Relaxed structures from a DFT study of Al substituting for Cu at the coincidence interface of Al-terminated θ-CuAl2(001) with O-terminated α-quartz SiO2(0001)

They can include metastable forms and reference structures, such as a clean host or a free molecule. Learned potentials proposed many of the starting structures, and made any amorphous part.

A periodic cell (64 Al and 32 Cu atoms), relaxed in r2SCAN:
96
Lattice="12.0028 0 0 0 12.0028 0 0 0 9.5995" pbc="T T T"
Al 2.045 0.956 0
Al 8.046 0.956 0
Al 5.046 2.046 0.001
Al 11.048 2.046 0.001
Al 0.954 3.956 -0.001
Al 6.956 3.955 0
Al 3.956 5.046 0
Al 9.958 5.046 0
Al 2.045 6.957 0
Al 8.046 6.957 0
Al 5.046 8.048 0
Al 11.047 8.048 0
Al 6.956 9.957 -0.001
Al 3.956 11.048 0
Al 9.957 11.047 0
Cu 0 0 1.2
Cu 6.002 0 1.2
Cu 2.999 3.001 1.2
Cu 9.001 3.001 1.2
Cu 0 6.001 1.2
Cu 6.002 6.001 1.2
Cu 2.999 9.003 1.2
Cu 9.001 9.003 1.2
Al 3.955 0.955 2.399
Al 9.957 0.955 2.399
Al 0.955 2.046 2.4
Al 6.957 2.045 2.4
Al 5.045 3.956 2.4
Al 11.047 3.957 2.4
Al 2.046 5.047 2.401
Al 8.047 5.047 2.401
Al 3.955 6.956 2.399
Al 9.957 6.956 2.399
Al 0.955 8.047 2.4
Al 6.957 8.047 2.4
Al 5.045 9.958 2.4
Al 11.046 9.958 2.4
Al 2.046 11.049 2.4
Al 8.047 11.049 2.4
Cu -0.001 0.001 3.6
Cu 6 0.001 3.6
Cu 3.001 3.001 3.6
Cu 9.002 3.001 3.6
Cu 6 6.002 3.6
Cu 12.002 6.002 3.6
Cu 3.001 9.002 3.599
Cu 9.002 9.002 3.599
Al 2.044 0.956 4.8
Al 8.046 0.956 4.8
Al 5.046 2.046 4.8
Al 11.048 2.046 4.8
Al 0.954 3.956 4.799
Al 6.956 3.955 4.799
Al 3.956 5.046 4.8
Al 9.957 5.046 4.8
Al 2.045 6.957 4.8
Al 8.046 6.957 4.8
Al 5.046 8.048 4.8
Al 11.047 8.048 4.8
Al 0.954 9.957 4.799
Al 6.956 9.957 4.799
Al 3.956 11.048 4.799
Al 9.957 11.048 4.799
Cu 0 0 6
Cu 6.002 0 5.999
Cu 3 3.001 6
Cu 9.001 3.001 6
Cu 0 6.001 6
Cu 6.002 6.001 6
Cu 3 9.003 5.999
Cu 9.001 9.003 6
Al 3.955 0.955 7.199
Al 9.956 0.955 7.199
Al 0.955 2.046 7.2
Al 6.957 2.045 7.199
Al 5.045 3.956 7.2
Al 11.047 3.956 7.2
Al 2.045 5.047 7.2
Al 8.047 5.047 7.2
Al 3.955 6.956 7.199
Al 9.956 6.956 7.199
Al 0.955 8.047 7.199
Al 6.957 8.047 7.199
Al 5.045 9.958 7.199
Al 11.046 9.958 7.2
Al 2.046 11.049 7.2
Al 8.047 11.049 7.2
Cu -0.001 0.001 8.4
Cu 6 0.001 8.399
Cu 3.001 3.001 8.4
Cu 9.002 3 8.4
Cu 6 6.002 8.4
Cu 12.002 6.002 8.4
Cu 3.001 9.002 8.399
Cu 9.002 9.002 8.399
Al 0.954 9.957 9.598

A periodic cell (65 Al and 31 Cu atoms), relaxed in r2SCAN:
96
Lattice="12.0028 0 0 0 12.0028 0 0 0 9.5995" pbc="T T T"
Al 0.001 -0.001 1.198
Cu 6.003 -0.001 1.197
Cu 3.018 3.017 1.199
Cu 8.986 3.018 1.199
Cu 0.001 6.001 1.198
Cu 6.002 6.001 1.198
Cu 3.018 8.986 1.197
Cu 8.985 8.986 1.197
Al 3.968 0.97 2.399
Al 9.865 0.989 2.444
Al 6.955 2.045 2.402
Al 0.99 2.137 2.443
Al 5.057 3.961 2.401
Al 11.033 3.968 2.401
Al 2.045 5.049 2.403
Al 8.042 5.059 2.402
Al 3.961 6.942 2.399
Al 9.959 6.952 2.401
Al 0.972 8.034 2.399
Al 6.946 8.042 2.4
Al 11.012 9.864 2.442
Al 5.049 9.958 2.402
Al 2.139 11.013 2.443
Al 8.037 11.033 2.401
Cu 6.001 0.001 3.6
Cu 3.025 3.008 3.607
Cu 8.994 3.024 3.607
Cu 0 6.001 3.6
Cu 6.002 6.002 3.6
Cu 3.011 8.976 3.605
Cu 8.979 8.991 3.605
Cu 0 12.001 3.571
Al 2.046 0.953 4.8
Al 8.049 0.955 4.803
Al 5.054 2.048 4.804
Al 11.049 2.048 4.801
Al 0.955 3.954 4.803
Al 6.954 3.96 4.8
Al 3.963 5.05 4.8
Al 9.96 5.051 4.804
Al 2.046 6.949 4.803
Al 8.042 6.951 4.8
Al 5.051 8.043 4.8
Al 11.049 8.047 4.804
Al 0.955 9.954 4.799
Al 6.951 9.955 4.801
Al 3.956 11.046 4.802
Al 9.957 11.048 4.798
Cu 0.001 -0.001 5.997
Cu 3.004 3.004 5.998
Cu 8.998 3.005 5.998
Cu 0.002 6.001 5.998
Cu 6.002 6 5.998
Cu 3.005 8.997 5.997
Cu 8.999 8.998 5.996
Cu 6.003 12.002 5.997
Al 3.955 0.954 7.192
Al 9.957 0.954 7.196
Al 0.956 2.047 7.196
Al 6.952 2.046 7.191
Al 5.05 3.96 7.196
Al 11.047 3.955 7.192
Al 2.046 5.053 7.193
Al 8.044 5.052 7.195
Al 9.957 6.949 7.191
Al 3.96 6.95 7.193
Al 0.957 8.047 7.191
Al 6.955 8.04 7.194
Al 5.052 9.956 7.191
Al 11.049 9.955 7.196
Al 2.049 11.048 7.195
Al 8.05 11.048 7.192
Cu 0.002 0.001 8.424
Cu 6.002 0 8.394
Cu 3.011 3.024 8.389
Cu 8.979 3.01 8.39
Cu 0 6.002 8.395
Cu 6.001 6.001 8.395
Cu 3.025 8.991 8.388
Cu 8.994 8.978 8.388
Al 0.99 9.863 9.549
Al 2.139 0.989 9.554
Al 8.035 0.971 9.596
Al 5.049 2.045 9.593
Al 11.014 2.139 9.553
Al 0.971 3.967 9.594
Al 6.944 3.96 9.595
Al 3.962 5.058 9.595
Al 9.96 5.05 9.593
Al 8.041 6.945 9.595
Al 2.044 6.953 9.592
Al 5.059 8.041 9.594
Al 11.033 8.035 9.595
Al 6.954 9.957 9.592
Al 3.969 11.032 9.595
Al 9.866 11.014 9.552

A periodic cell (61 Al, 29 Cu, 60 O and 25 Si atoms), relaxed in r2SCAN with the first 33 atoms held:
175
Lattice="6.0007 6.0007 0 -12.0015 6.0007 0 0.1169 0.6609 22.6178" pbc="T T T"
Al 0.619 3.66 0.053
Al -5.55 5.508 0.087
Al 3.239 3.536 0.199
Al -7.924 4.222 0.271
Cu -5.971 8.107 0.367
Cu 0.267 1.267 0.821
Al 4.254 6.035 0.824
Al -0.19 6.169 0.822
Cu -5.81 2.96 0.87
Al -7.875 6.956 1.012
Cu -3.74 4.125 1.244
Al -4.161 9.247 1.242
Si 0.973 8.276 19.82
Si -8.948 5.575 20.029
Si -3.844 6.82 20.084
Si -0.735 3.488 20.204
Si -7.188 10.127 20.227
O -0.461 8.734 20.315
O -10.153 6.341 20.795
O -2.442 6.659 20.939
O -5.091 6.608 21.023
O 2.003 7.923 21.016
O -8.457 9.69 21.11
O -2.273 10.514 21.092
O 0.512 3.317 21.195
O -2.027 3.926 21.155
Al -1.923 8.589 21.187
O -5.868 10.186 21.176
Cu -9.641 8.009 22.038
Al -5.25 11.638 22.083
Al -3.192 2.905 22.272
Al -2.028 5.475 22.258
Cu 2.129 6.307 22.436
Cu -2.005 7.809 1.083
Cu -9.87 5.682 1.414
Cu -1.14 3.578 1.748
Cu -4.195 6.745 1.752
Cu 1.937 7.033 1.805
Cu -7.154 9.684 1.965
Al -2.218 5.65 2.848
Al 0.864 4.768 2.973
Al -5.191 4.764 3.09
Al -6.127 7.681 3.114
Al -0.203 7.701 3.107
Al -0.26 1.62 3.159
Al -9.227 8.823 3.227
Al -3.193 2.832 3.26
Al 3.813 5.614 3.347
Al -8.07 5.729 3.283
Al -2.996 8.562 3.329
Al -5.045 10.491 3.388
Cu -7.078 3.716 4.22
Cu -1.095 3.721 4.238
Cu -10.177 6.682 4.157
Cu -4.128 6.666 4.328
Cu 1.844 6.721 4.271
Cu -7.129 9.656 4.463
Al -0.142 5.731 5.423
Al -2.062 1.67 5.483
Al 0.938 2.686 5.478
Al -5.042 2.775 5.451
Al -3.115 4.689 5.465
Al -6.142 5.756 5.496
Al -8.124 7.638 5.524
Al -3.179 10.579 5.486
Al 2.793 4.606 5.644
Al -2.054 7.569 5.563
Al -5.103 8.687 5.605
Al -6.196 11.742 5.571
Cu -1.073 3.707 6.623
Cu -1.096 9.668 6.571
Cu -10.13 6.616 6.665
Cu 1.911 6.722 6.717
Cu -4.108 6.678 6.777
Cu -7.174 9.692 6.96
Al -7.939 5.769 7.649
Al -0.165 7.547 7.711
Al -3.083 2.786 7.821
Al -5 4.624 7.834
Al 0.93 4.705 7.835
Al -2.139 5.685 7.932
Al 3.977 5.965 7.868
Al -3.098 8.662 7.933
Al -5.029 10.543 7.862
Al 0.004 1.706 8.023
Al -6.047 7.668 8.027
Al -9.278 8.596 7.969
Cu -0.963 9.543 8.864
Cu -1.095 3.746 9.004
Cu -9.991 6.385 9.093
Cu 1.99 6.85 9.208
Cu -4.086 6.75 9.363
Al -7.325 9.809 9.469
Al -8.565 4.64 10.087
Al -7.906 7.195 10.077
Al -5.935 5.322 10.268
Al 0.603 8.498 10.262
Al 0.807 4.113 10.413
Al -2.089 7.894 10.41
Al -2.374 2.499 10.543
Al -5.411 11.16 10.631
Al -1.672 5.294 10.84
Al 3.24 5.695 10.887
Al -5.512 8.091 10.884
Al -10.37 7.823 10.998
O -5.294 3.932 11.493
O -2.45 9.499 11.554
O 4.185 7.166 11.698
O -4.932 9.721 11.716
O -2.72 3.981 11.755
O -0.121 5.026 11.805
O -8.747 7.575 11.767
O -11.358 6.522 11.914
O 2.364 5.51 12.392
O -6.247 7.652 12.454
Si -4.117 4.15 12.613
Si -3.617 9.546 12.691
Si -0.662 0.882 12.839
Si 0.904 5.484 13.007
Si -7.724 7.85 13.013
O -4.279 5.629 13.216
O -3.518 8.147 13.457
O -0.414 2.227 13.65
O 0.357 6.897 13.607
O -8.051 9.334 13.566
O -3.576 10.798 13.681
O -4.191 3.057 13.789
O 5.125 5.639 13.824
O 0.93 4.396 14.202
O -8.033 6.84 14.228
Si -3.858 6.79 14.259
Si -7.397 10.335 14.639
Si 1.044 7.921 14.662
Si 0.026 3.236 14.834
Si -8.813 5.6 14.867
O -2.519 6.278 15.001
O -5.019 7.115 15.323
O -1.31 3.909 15.411
O -6.198 9.523 15.387
O -7.754 4.587 15.505
O 2.128 7.091 15.51
O -0.058 8.594 15.629
O 3.548 4.826 15.738
O 0.848 2.437 15.949
O -9.894 6.115 15.943
Si -2.023 5.185 16.088
Si -5.686 8.252 16.263
Si 2.709 5.962 16.517
Si -0.893 9.67 16.5
O -3.314 4.527 16.79
Si -10.511 7.29 16.88
O -1 5.97 17.056
O -6.876 7.491 17.051
O -5.886 4.615 17.334
O 1.507 5.174 17.272
O -4.568 8.815 17.286
O 3.694 6.769 17.501
O -1.944 8.936 17.501
O -11.681 6.651 17.786
O -9.347 7.96 17.788
Si -4.4 4.651 17.967
Si 0.215 5.709 18.102
Si -3.356 9.228 18.237
Si -7.824 7.797 18.335
Si 4.906 6.798 18.563
O -4.046 6.063 18.683
O -3.468 10.756 18.72
O 0.74 7.046 18.796
O -4.255 3.452 19.006
O -7.141 9.114 18.962
O -0.382 4.668 19.163
O -1.132 2.187 19.364
O -7.848 6.627 19.457
O 4.675 5.619 19.618
O -3.417 8.391 19.669

A periodic cell (61 Al, 29 Cu, 60 O and 25 Si atoms), relaxed in r2SCAN with the first 33 atoms held:
175
Lattice="6.0007 6.0007 0 -12.0015 6.0007 0 0.1169 0.6609 22.6178" pbc="T T T"
Al 0.619 3.66 0.053
Al -5.55 5.508 0.087
Al 3.239 3.536 0.199
Al -7.924 4.222 0.271
Cu -5.971 8.107 0.367
Cu 0.267 1.267 0.821
Al 4.254 6.035 0.824
Al -0.19 6.169 0.822
Cu -5.81 2.96 0.87
Al -7.875 6.956 1.012
Cu -3.74 4.125 1.244
Al -4.161 9.247 1.242
Si 0.973 8.276 19.82
Si -8.948 5.575 20.029
Si -3.844 6.82 20.084
Si -0.735 3.488 20.204
Si -7.188 10.127 20.227
O -0.461 8.734 20.315
O -10.153 6.341 20.795
O -2.442 6.659 20.939
O -5.091 6.608 21.023
O 2.003 7.923 21.016
O -8.457 9.69 21.11
O -2.273 10.514 21.092
O 0.512 3.317 21.195
O -2.027 3.926 21.155
Al -1.923 8.589 21.187
O -5.868 10.186 21.176
Cu -9.641 8.009 22.038
Al -5.25 11.638 22.083
Al -3.192 2.905 22.272
Al -2.028 5.475 22.258
Cu 2.129 6.307 22.436
Cu -2.007 7.807 1.08
Cu -9.874 5.682 1.407
Cu -1.157 3.565 1.738
Cu -4.198 6.743 1.758
Cu 1.928 7.004 1.821
Cu -7.155 9.688 1.955
Al -2.229 5.64 2.86
Al 0.835 4.749 2.985
Al -5.208 4.758 3.084
Al -6.138 7.677 3.102
Al -0.216 7.687 3.116
Al -0.296 1.603 3.156
Al -9.244 8.809 3.189
Al -3.228 2.806 3.267
Al 3.774 5.611 3.337
Al -8.09 5.733 3.283
Al -3.011 8.545 3.327
Al -5.046 10.49 3.386
Cu -7.099 3.707 4.209
Cu -1.14 3.7 4.228
Cu -10.197 6.688 4.165
Cu -4.158 6.662 4.34
Cu 1.81 6.696 4.313
Cu -7.146 9.649 4.419
Al -0.203 5.715 5.42
Al -2.11 1.628 5.508
Al -5.075 2.746 5.476
Al 0.9 2.678 5.463
Al -3.172 4.672 5.469
Al -6.173 5.748 5.476
Al -8.146 7.641 5.514
Al -3.2 10.597 5.5
Al -6.206 11.742 5.549
Al 2.786 4.594 5.631
Al -2.101 7.572 5.564
Al -5.125 8.695 5.606
Cu -1.162 3.672 6.61
Cu -1.13 9.678 6.563
Cu -10.14 6.635 6.678
Cu -4.159 6.686 6.791
Cu 1.881 6.662 6.812
Cu -7.179 9.668 6.865
Al 0.872 4.473 7.694
Al -7.938 5.793 7.664
Al -0.286 7.557 7.697
Al -5.028 4.631 7.832
Al -3.134 2.767 7.858
Al -2.184 5.672 7.946
Al 4.059 5.808 7.931
Al -3.136 8.698 7.927
Al -5.114 10.575 7.878
Al -0.009 1.679 8.037
Al -9.19 8.628 8.042
Al -6.089 7.762 8.069
Cu -1.007 9.593 8.86
Cu -1.151 3.708 9.004
Cu -10 6.378 9.098
Al 1.77 6.518 9.261
Cu -4.11 6.813 9.343
Cu -7.179 9.752 9.433
Al -8.55 4.712 10.131
Al -7.939 7.307 10.084
Al 0.799 8.775 10.076
Al -5.967 5.444 10.25
Al 0.787 4.081 10.363
Al -2.052 7.924 10.389
Al -2.365 2.518 10.621
Al -5.511 11.142 10.603
Al -1.641 5.331 10.854
Al 3.461 5.443 10.897
Al -5.54 8.193 10.855
Al -10.398 7.805 10.998
O -5.255 4.055 11.451
O -2.43 9.53 11.563
O 4.17 7.137 11.705
O -4.918 9.757 11.707
O -2.679 4.03 11.804
O -0.075 5.025 11.779
O -8.772 7.618 11.783
O -11.378 6.515 11.901
O 2.44 5.392 12.335
O -6.259 7.686 12.413
Si -4.106 4.212 12.609
Si -3.609 9.581 12.688
Si -0.665 0.887 12.843
Si 0.984 5.452 12.962
Si -7.722 7.87 13.013
O -4.269 5.683 13.222
O 0.464 6.883 13.546
O -3.516 8.195 13.477
O -0.416 2.24 13.641
O -8.033 9.343 13.596
O -3.58 10.839 13.67
O -4.214 3.108 13.773
O 5.138 5.653 13.845
O 0.97 4.385 14.179
O -7.998 6.842 14.221
Si -3.852 6.835 14.27
Si 1.062 7.933 14.628
Si -7.386 10.353 14.662
Si 0.036 3.254 14.819
Si -8.803 5.618 14.861
O -2.519 6.322 15.02
O -5.027 7.141 15.323
O -1.291 3.958 15.378
O -6.192 9.552 15.423
O -7.763 4.583 15.498
O 2.147 7.134 15.509
O -0.082 8.571 15.578
O 3.546 4.851 15.743
O -9.88 6.145 15.936
O 0.834 2.453 15.951
Si -2.017 5.21 16.085
Si -5.689 8.264 16.278
Si 2.707 5.991 16.513
Si -0.89 9.654 16.472
O -3.294 4.528 16.79
Si -10.514 7.306 16.877
O -1.005 5.987 17.068
O -6.883 7.495 17.052
O -5.867 4.592 17.296
O 1.5 5.195 17.252
O -4.565 8.808 17.303
O 3.688 6.785 17.511
O -1.936 8.933 17.491
O -11.682 6.655 17.778
O -9.354 7.975 17.793
Si -4.393 4.646 17.957
Si 0.214 5.713 18.102
Si -3.343 9.226 18.237
Si -7.83 7.802 18.337
Si 4.907 6.8 18.563
O -4.054 6.059 18.684
O -3.459 10.755 18.718
O 0.744 7.042 18.805
O -4.256 3.45 19.001
O -7.141 9.115 18.962
O -0.375 4.662 19.157
O -1.129 2.184 19.37
O -7.852 6.631 19.458
O 4.679 5.618 19.614
O -3.407 8.389 19.67

A periodic cell (61 Al, 29 Cu, 60 O and 25 Si atoms), relaxed in r2SCAN with the first 33 atoms held:
175
Lattice="6.0007 6.0007 0 -12.0015 6.0007 0 0.1169 0.6609 22.6178" pbc="T T T"
Al 0.619 3.66 0.053
Al -5.55 5.508 0.087
Al 3.239 3.536 0.199
Al -7.924 4.222 0.271
Cu -5.971 8.107 0.367
Cu 0.267 1.267 0.821
Al 4.254 6.035 0.824
Al -0.19 6.169 0.822
Cu -5.81 2.96 0.87
Al -7.875 6.956 1.012
Cu -3.74 4.125 1.244
Al -4.161 9.247 1.242
Si 0.973 8.276 19.82
Si -8.948 5.575 20.029
Si -3.844 6.82 20.084
Si -0.735 3.488 20.204
Si -7.188 10.127 20.227
O -0.461 8.734 20.315
O -10.153 6.341 20.795
O -2.442 6.659 20.939
O -5.091 6.608 21.023
O 2.003 7.923 21.016
O -8.457 9.69 21.11
O -2.273 10.514 21.092
O 0.512 3.317 21.195
O -2.027 3.926 21.155
Al -1.923 8.589 21.187
O -5.868 10.186 21.176
Cu -9.641 8.009 22.038
Al -5.25 11.638 22.083
Al -3.192 2.905 22.272
Al -2.028 5.475 22.258
Cu 2.129 6.307 22.436
Cu -2.007 7.807 1.088
Cu -9.869 5.683 1.41
Cu -1.143 3.577 1.742
Cu -4.199 6.745 1.766
Cu 1.936 7.021 1.808
Cu -7.156 9.678 1.964
Al -2.226 5.645 2.86
Al 0.856 4.765 2.969
Al -5.184 4.762 3.1
Al -6.128 7.678 3.123
Al -0.201 7.703 3.103
Al -0.267 1.612 3.159
Al -9.235 8.823 3.219
Al -3.191 2.818 3.253
Al 3.805 5.614 3.343
Al -8.075 5.732 3.287
Al -3.009 8.552 3.34
Al -5.044 10.498 3.385
Cu -7.083 3.712 4.211
Cu -1.103 3.716 4.229
Cu -10.181 6.686 4.168
Cu 1.834 6.715 4.279
Cu -4.138 6.668 4.369
Cu -7.133 9.657 4.441
Al -5.042 2.765 5.447
Al -0.144 5.714 5.428
Al -2.071 1.649 5.49
Al 0.937 2.687 5.476
Al -3.128 4.679 5.472
Al -6.147 5.756 5.503
Al -8.134 7.646 5.532
Al -3.19 10.6 5.488
Al 2.788 4.608 5.64
Al -2.063 7.564 5.578
Al -5.114 8.694 5.615
Al -6.197 11.742 5.57
Cu -1.078 3.67 6.615
Cu -1.097 9.673 6.564
Cu -10.132 6.637 6.678
Cu 1.923 6.703 6.729
Cu -4.136 6.694 6.864
Cu -7.18 9.698 6.889
Al -7.95 5.778 7.662
Al -0.146 7.561 7.722
Al -3.086 2.743 7.834
Al -5.024 4.555 7.811
Al 0.915 4.69 7.835
Al -2.036 5.664 7.846
Al -3.096 8.761 7.865
Al -5.106 10.57 7.901
Al -0.044 1.668 7.986
Al 3.961 5.808 7.984
Al -9.228 8.662 8.04
Al -6.174 7.772 8.053
Cu -0.992 9.557 8.873
Cu -1.115 3.712 9.006
Cu -10.05 6.421 9.092
Cu 1.984 6.784 9.219
Al -4.068 6.706 9.408
Cu -7.228 9.769 9.445
Al -2.692 10.639 10.033
Al -7.987 7.242 10.091
Al 0.713 8.591 10.183
Al -6.082 5.317 10.309
Al 0.788 4.116 10.411
Al -1.969 7.963 10.468
Al -2.406 2.472 10.563
Al -5.569 11.173 10.6
Al -1.681 5.293 10.819
Al 3.349 5.552 10.815
Al -5.694 8.288 10.875
Al -10.432 7.824 11.016
O -5.321 3.958 11.5
O -2.496 9.528 11.534
O 4.126 7.144 11.716
O -4.971 9.794 11.729
O -2.737 3.998 11.751
O -0.138 5.039 11.787
O -8.812 7.587 11.798
O -11.424 6.527 11.902
O 2.366 5.376 12.268
O -6.306 7.72 12.446
Si -4.133 4.183 12.608
Si -3.653 9.578 12.686
Si -0.71 0.887 12.849
Si 0.937 5.466 12.954
Si -7.778 7.872 13.032
O -4.292 5.672 13.187
O 0.455 6.906 13.543
O -3.538 8.182 13.456
O -8.11 9.339 13.618
O -0.45 2.237 13.652
O -3.59 10.823 13.681
O -4.194 3.113 13.806
O 5.09 5.645 13.84
O 0.937 4.4 14.171
O -8.027 6.838 14.24
Si -3.865 6.816 14.247
Si 1.066 7.933 14.641
Si -7.416 10.341 14.664
Si 0.031 3.249 14.82
Si -8.814 5.6 14.872
O -2.525 6.288 14.983
O -5.022 7.125 15.32
O -1.286 3.938 15.42
O -6.205 9.529 15.39
O -7.757 4.571 15.491
O 2.148 7.114 15.503
O -0.073 8.565 15.599
O 3.548 4.839 15.777
O 0.866 2.441 15.921
O -9.887 6.112 15.958
Si -2.029 5.204 16.082
Si -5.692 8.256 16.264
Si 2.697 5.982 16.526
Si -0.894 9.65 16.48
O -3.316 4.535 16.78
Si -10.513 7.298 16.873
O -6.883 7.492 17.049
O -1.03 5.997 17.069
O 1.476 5.193 17.248
O -5.882 4.593 17.311
O -4.573 8.816 17.288
O 3.665 6.786 17.527
O -1.947 8.93 17.49
O -11.699 6.668 17.765
O -9.355 7.966 17.792
Si -4.402 4.647 17.959
Si 0.194 5.719 18.1
Si -3.355 9.227 18.233
Si -7.83 7.799 18.334
Si 4.898 6.803 18.564
O -4.056 6.057 18.685
O -3.465 10.754 18.72
O 0.734 7.043 18.803
O -4.255 3.448 18.998
O -7.143 9.113 18.962
O -0.388 4.663 19.155
O -1.132 2.184 19.374
O -7.85 6.627 19.456
O 4.682 5.617 19.613
O -3.414 8.388 19.666

A periodic cell (61 Al, 29 Cu, 60 O and 25 Si atoms), relaxed in r2SCAN with the first 33 atoms held:
175
Lattice="6.0007 6.0007 0 -12.0015 6.0007 0 0.1169 0.6609 22.6178" pbc="T T T"
Al 0.619 3.66 0.053
Al -5.55 5.508 0.087
Al 3.239 3.536 0.199
Al -7.924 4.222 0.271
Cu -5.971 8.107 0.367
Cu 0.267 1.267 0.821
Al 4.254 6.035 0.824
Al -0.19 6.169 0.822
Cu -5.81 2.96 0.87
Al -7.875 6.956 1.012
Cu -3.74 4.125 1.244
Al -4.161 9.247 1.242
Si 0.973 8.276 19.82
Si -8.948 5.575 20.029
Si -3.844 6.82 20.084
Si -0.735 3.488 20.204
Si -7.188 10.127 20.227
O -0.461 8.734 20.315
O -10.153 6.341 20.795
O -2.442 6.659 20.939
O -5.091 6.608 21.023
O 2.003 7.923 21.016
O -8.457 9.69 21.11
O -2.273 10.514 21.092
O 0.512 3.317 21.195
O -2.027 3.926 21.155
Al -1.923 8.589 21.187
O -5.868 10.186 21.176
Cu -9.641 8.009 22.038
Al -5.25 11.638 22.083
Al -3.192 2.905 22.272
Al -2.028 5.475 22.258
Cu 2.129 6.307 22.436
Cu -2.007 7.806 1.075
Cu -9.872 5.687 1.424
Cu -1.142 3.577 1.757
Cu -4.19 6.735 1.76
Cu 1.942 7.027 1.81
Cu -7.146 9.679 1.951
Al -2.221 5.632 2.873
Al 0.838 4.761 2.99
Al -5.197 4.754 3.089
Al -6.124 7.664 3.109
Al -0.201 7.694 3.101
Al -0.28 1.611 3.163
Al -9.236 8.817 3.186
Al -3.186 2.825 3.272
Al 3.794 5.604 3.333
Al -8.056 5.71 3.281
Al -2.993 8.527 3.33
Al -5.028 10.468 3.386
Cu -10.175 6.674 4.12
Cu -7.079 3.689 4.23
Cu -1.105 3.704 4.284
Cu 1.826 6.71 4.277
Cu -4.137 6.651 4.353
Cu -7.137 9.642 4.422
Al -2.072 1.641 5.518
Al 0.938 2.673 5.475
Al -5.054 2.757 5.469
Al -3.123 4.677 5.502
Al -6.14 5.728 5.5
Al -0.155 5.702 5.469
Al -8.12 7.623 5.495
Al -3.173 10.559 5.488
Al -6.197 11.707 5.519
Al 2.78 4.593 5.622
Al -2.069 7.555 5.586
Al -5.12 8.675 5.614
Cu -10.09 6.591 6.623
Cu -1.104 9.652 6.587
Cu -1.092 3.669 6.719
Cu 1.901 6.706 6.716
Cu -4.136 6.686 6.812
Cu -7.186 9.645 6.868
Al -7.935 5.774 7.659
Al -0.048 1.39 7.807
Al -3.241 2.764 7.785
Al -0.2 7.524 7.753
Al -5.045 4.664 7.891
Al 0.986 4.725 7.867
Al -3.136 8.686 7.938
Al -5.114 10.536 7.876
Al -2.189 5.656 7.996
Al 3.87 5.729 7.973
Al -9.256 8.647 8.008
Al -6.1 7.731 8.087
Cu -1.011 9.559 8.885
Al -1.003 3.45 9.09
Cu -10.046 6.391 9.06
Cu 1.915 6.79 9.253
Cu -4.132 6.763 9.414
Cu -7.212 9.729 9.418
Al -8.629 4.709 10.084
Al -8.015 7.302 10.085
Al -6.033 5.379 10.288
Al -2.174 7.961 10.447
Al 0.478 8.495 10.357
Al 0.966 4.385 10.545
Al -5.574 11.162 10.583
Al -2.695 2.384 10.661
Al -1.82 5.336 10.838
Al 3.455 5.556 10.759
Al 1.482 1.903 10.89
Al -5.618 8.205 10.862
O -5.438 3.997 11.562
O -2.541 9.569 11.553
O -2.852 3.995 11.729
O -5.021 9.789 11.741
O -0.307 5.071 11.843
O -11.503 6.593 11.819
O 3.978 7.087 11.843
O -8.89 7.672 11.754
O 2.126 5.201 11.967
O -6.367 7.702 12.405
Si -4.218 4.226 12.623
Si -3.698 9.616 12.698
Si -0.731 0.911 12.851
Si 0.84 5.475 12.933
Si -7.836 7.926 12.98
O -4.309 5.723 13.186
O 0.532 6.953 13.501
O -3.571 8.229 13.491
O -0.456 2.279 13.624
O -8.095 9.422 13.553
O -3.636 10.87 13.684
O -4.216 3.182 13.849
O 5.144 5.684 13.878
O 0.945 4.436 14.159
O -8.116 6.927 14.216
Si -3.874 6.846 14.26
Si 1.071 7.972 14.653
Si -7.403 10.366 14.655
Si 0.038 3.268 14.807
Si -8.827 5.646 14.856
O -2.528 6.305 14.979
O -5.032 7.123 15.341
O -1.267 3.967 15.421
O -7.725 4.63 15.431
O -6.224 9.523 15.387
O 2.144 7.144 15.514
O -0.109 8.563 15.584
O 3.535 4.861 15.748
O 0.887 2.446 15.885
O -9.872 6.113 15.989
Si -2.034 5.221 16.083
Si -5.715 8.256 16.272
Si -0.912 9.683 16.445
Si 2.687 5.993 16.521
O -3.319 4.539 16.772
Si -10.515 7.313 16.871
O -6.914 7.494 17.042
O -1.046 6.016 17.079
O 1.458 5.201 17.224
O -5.885 4.595 17.292
O -4.609 8.824 17.303
O -1.985 8.973 17.439
O 3.651 6.782 17.534
O -11.717 6.693 17.746
O -9.374 7.99 17.805
Si -4.408 4.648 17.951
Si 0.186 5.722 18.098
Si -3.376 9.238 18.226
Si -7.846 7.806 18.336
Si 4.89 6.807 18.564
O -4.062 6.053 18.685
O -3.484 10.759 18.726
O 0.737 7.036 18.809
O -4.262 3.443 18.984
O -7.147 9.114 18.961
O -0.387 4.654 19.143
O -1.142 2.184 19.378
O -7.856 6.627 19.448
O 4.69 5.615 19.607
O -3.406 8.384 19.65
